Relaxed structures: Li2SrGeSe4

Hydrostatic pressure was applied to Li2SrGeSe4. The atoms and the lattice relaxed at each pressure.

Li2SrGeSe4 (I-42m), relaxed in HSE06 (VASP):
{"group": "I-42m", "cell": {"a": 6.894, "c": 8.14}, "sites": [["Ge", "2b", 0, 0, 0.5], ["Li", "4d", 0, 0.5, 0.25], ["Se", "8i", 0.1973, 0.1973, 0.334], ["Sr", "2a", 0, 0, 0]]}

Li2SrGeSe4 (I-42m), relaxed in PBEsol (GPAW):
{"group": "I-42m", "cell": {"a": 6.898, "c": 7.926}, "sites": [["Ge", "2b", 0, 0, 0.5], ["Li", "4d", 0, 0.5, 0.25], ["Se", "8i", 0.1992, 0.1992, 0.33], ["Sr", "2a", 0, 0, 0]]}

Li2SrGeSe4 (I-42m), relaxed in LDA (VASP):
{"group": "I-42m", "cell": {"a": 6.801, "c": 7.839}, "sites": [["Ge", "2b", 0, 0, 0.5], ["Li", "4d", 0, 0.5, 0.25], ["Se", "8i", 0.2008, 0.2008, 0.3293], ["Sr", "2a", 0, 0, 0]]}

Li2SrGeSe4 (I-42m), relaxed in SCAN (GPAW):
{"group": "I-42m", "cell": {"a": 6.915, "c": 8.089}, "sites": [["Ge", "2b", 0, 0, 0.5], ["Li", "4d", 0, 0.5, 0.25], ["Se", "8i", 0.1979, 0.1979, 0.3337], ["Sr", "2a", 0, 0, 0]]}

Li2SrGeSe4 (I-42m), at 0.5 GPa, relaxed in HSE06 (VASP):
{"group": "I-42m", "cell": {"a": 6.871, "c": 8.082}, "sites": [["Ge", "2b", 0, 0, 0.5], ["Li", "4d", 0, 0.5, 0.25], ["Se", "8i", 0.1979, 0.1979, 0.3334], ["Sr", "2a", 0, 0, 0]]}

Li2SrGeSe4 (I-42m), at 0.5 GPa, relaxed in PBEsol (GPAW):
{"group": "I-42m", "cell": {"a": 6.876, "c": 7.872}, "sites": [["Ge", "2b", 0, 0, 0.5], ["Li", "4d", 0, 0.5, 0.25], ["Se", "8i", 0.1999, 0.1999, 0.3296], ["Sr", "2a", 0, 0, 0]]}

Li2SrGeSe4 (I-42m), at 0.5 GPa, relaxed in r2SCAN (VASP):
{"group": "I-42m", "cell": {"a": 6.888, "c": 8.081}, "sites": [["Ge", "2b", 0, 0, 0.5], ["Li", "4d", 0, 0.5, 0.25], ["Se", "8i", 0.1984, 0.1984, 0.3338], ["Sr", "2a", 0, 0, 0]]}

Li2SrGeSe4 (I-42m), at 0.5 GPa, relaxed in LDA (VASP):
{"group": "I-42m", "cell": {"a": 6.781, "c": 7.79}, "sites": [["Ge", "2b", 0, 0, 0.5], ["Li", "4d", 0, 0.5, 0.25], ["Se", "8i", 0.2014, 0.2014, 0.3289], ["Sr", "2a", 0, 0, 0]]}

Li2SrGeSe4 (I-42m), at 0.5 GPa, relaxed in SCAN (GPAW):
{"group": "I-42m", "cell": {"a": 6.893, "c": 8.033}, "sites": [["Ge", "2b", 0, 0, 0.5], ["Li", "4d", 0, 0.5, 0.25], ["Se", "8i", 0.1985, 0.1985, 0.3331], ["Sr", "2a", 0, 0, 0]]}

Li2SrGeSe4 (I-42m), at 1 GPa, relaxed in HSE06 (VASP):
{"group": "I-42m", "cell": {"a": 6.851, "c": 8.027}, "sites": [["Ge", "2b", 0, 0, 0.5], ["Li", "4d", 0, 0.5, 0.25], ["Se", "8i", 0.1985, 0.1985, 0.3329], ["Sr", "2a", 0, 0, 0]]}

Li2SrGeSe4 (I-42m), at 1 GPa, relaxed in PBEsol (GPAW):
{"group": "I-42m", "cell": {"a": 6.855, "c": 7.822}, "sites": [["Ge", "2b", 0, 0, 0.5], ["Li", "4d", 0, 0.5, 0.25], ["Se", "8i", 0.2005, 0.2005, 0.3292], ["Sr", "2a", 0, 0, 0]]}

Li2SrGeSe4 (I-42m), at 1 GPa, relaxed in r2SCAN (VASP):
{"group": "I-42m", "cell": {"a": 6.867, "c": 8.031}, "sites": [["Ge", "2b", 0, 0, 0.5], ["Li", "4d", 0, 0.5, 0.25], ["Se", "8i", 0.199, 0.199, 0.3333], ["Sr", "2a", 0, 0, 0]]}

Li2SrGeSe4 (I-42m), at 1 GPa, relaxed in LDA (VASP):
{"group": "I-42m", "cell": {"a": 6.762, "c": 7.744}, "sites": [["Ge", "2b", 0, 0, 0.5], ["Li", "4d", 0, 0.5, 0.25], ["Se", "8i", 0.2019, 0.2019, 0.3285], ["Sr", "2a", 0, 0, 0]]}

Li2SrGeSe4 (I-42m), at 1 GPa, relaxed in SCAN (GPAW):
{"group": "I-42m", "cell": {"a": 6.873, "c": 7.981}, "sites": [["Ge", "2b", 0, 0, 0.5], ["Li", "4d", 0, 0.5, 0.25], ["Se", "8i", 0.199, 0.199, 0.3327], ["Sr", "2a", 0, 0, 0]]}

Li2SrGeSe4 (I-42m), at 1.5 GPa, relaxed in HSE06 (VASP):
{"group": "I-42m", "cell": {"a": 6.831, "c": 7.975}, "sites": [["Ge", "2b", 0, 0, 0.5], ["Li", "4d", 0, 0.5, 0.25], ["Se", "8i", 0.199, 0.199, 0.3324], ["Sr", "2a", 0, 0, 0]]}

Li2SrGeSe4 (I-42m), at 1.5 GPa, relaxed in PBEsol (GPAW):
{"group": "I-42m", "cell": {"a": 6.835, "c": 7.777}, "sites": [["Ge", "2b", 0, 0, 0.5], ["Li", "4d", 0, 0.5, 0.25], ["Se", "8i", 0.2011, 0.2011, 0.3288], ["Sr", "2a", 0, 0, 0]]}

Li2SrGeSe4 (I-42m), at 1.5 GPa, relaxed in r2SCAN (VASP):
{"group": "I-42m", "cell": {"a": 6.847, "c": 7.98}, "sites": [["Ge", "2b", 0, 0, 0.5], ["Li", "4d", 0, 0.5, 0.25], ["Se", "8i", 0.1995, 0.1995, 0.3329], ["Sr", "2a", 0, 0, 0]]}

Li2SrGeSe4 (I-42m), at 1.5 GPa, relaxed in LDA (VASP):
{"group": "I-42m", "cell": {"a": 6.746, "c": 7.698}, "sites": [["Ge", "2b", 0, 0, 0.5], ["Li", "4d", 0, 0.5, 0.25], ["Se", "8i", 0.2024, 0.2024, 0.3282], ["Sr", "2a", 0, 0, 0]]}

Li2SrGeSe4 (I-42m), at 1.5 GPa, relaxed in SCAN (GPAW):
{"group": "I-42m", "cell": {"a": 6.853, "c": 7.933}, "sites": [["Ge", "2b", 0, 0, 0.5], ["Li", "4d", 0, 0.5, 0.25], ["Se", "8i", 0.1996, 0.1996, 0.3322], ["Sr", "2a", 0, 0, 0]]}

Li2SrGeSe4 (I-42m), at 2 GPa, relaxed in HSE06 (VASP):
{"group": "I-42m", "cell": {"a": 6.812, "c": 7.926}, "sites": [["Ge", "2b", 0, 0, 0.5], ["Li", "4d", 0, 0.5, 0.25], ["Se", "8i", 0.1995, 0.1995, 0.332], ["Sr", "2a", 0, 0, 0]]}

Li2SrGeSe4 (I-42m), at 2 GPa, relaxed in PBEsol (GPAW):
{"group": "I-42m", "cell": {"a": 6.817, "c": 7.729}, "sites": [["Ge", "2b", 0, 0, 0.5], ["Li", "4d", 0, 0.5, 0.25], ["Se", "8i", 0.2016, 0.2016, 0.3285], ["Sr", "2a", 0, 0, 0]]}

Li2SrGeSe4 (I-42m), at 2 GPa, relaxed in r2SCAN (VASP):
{"group": "I-42m", "cell": {"a": 6.831, "c": 7.923}, "sites": [["Ge", "2b", 0, 0, 0.5], ["Li", "4d", 0, 0.5, 0.25], ["Se", "8i", 0.1999, 0.1999, 0.3323], ["Sr", "2a", 0, 0, 0]]}

Li2SrGeSe4 (I-42m), at 2 GPa, relaxed in LDA (VASP):
{"group": "I-42m", "cell": {"a": 6.728, "c": 7.658}, "sites": [["Ge", "2b", 0, 0, 0.5], ["Li", "4d", 0, 0.5, 0.25], ["Se", "8i", 0.2029, 0.2029, 0.3279], ["Sr", "2a", 0, 0, 0]]}

Li2SrGeSe4 (I-42m), at 2 GPa, relaxed in SCAN (GPAW):
{"group": "I-42m", "cell": {"a": 6.834, "c": 7.889}, "sites": [["Ge", "2b", 0, 0, 0.5], ["Li", "4d", 0, 0.5, 0.25], ["Se", "8i", 0.2, 0.2, 0.3319], ["Sr", "2a", 0, 0, 0]]}
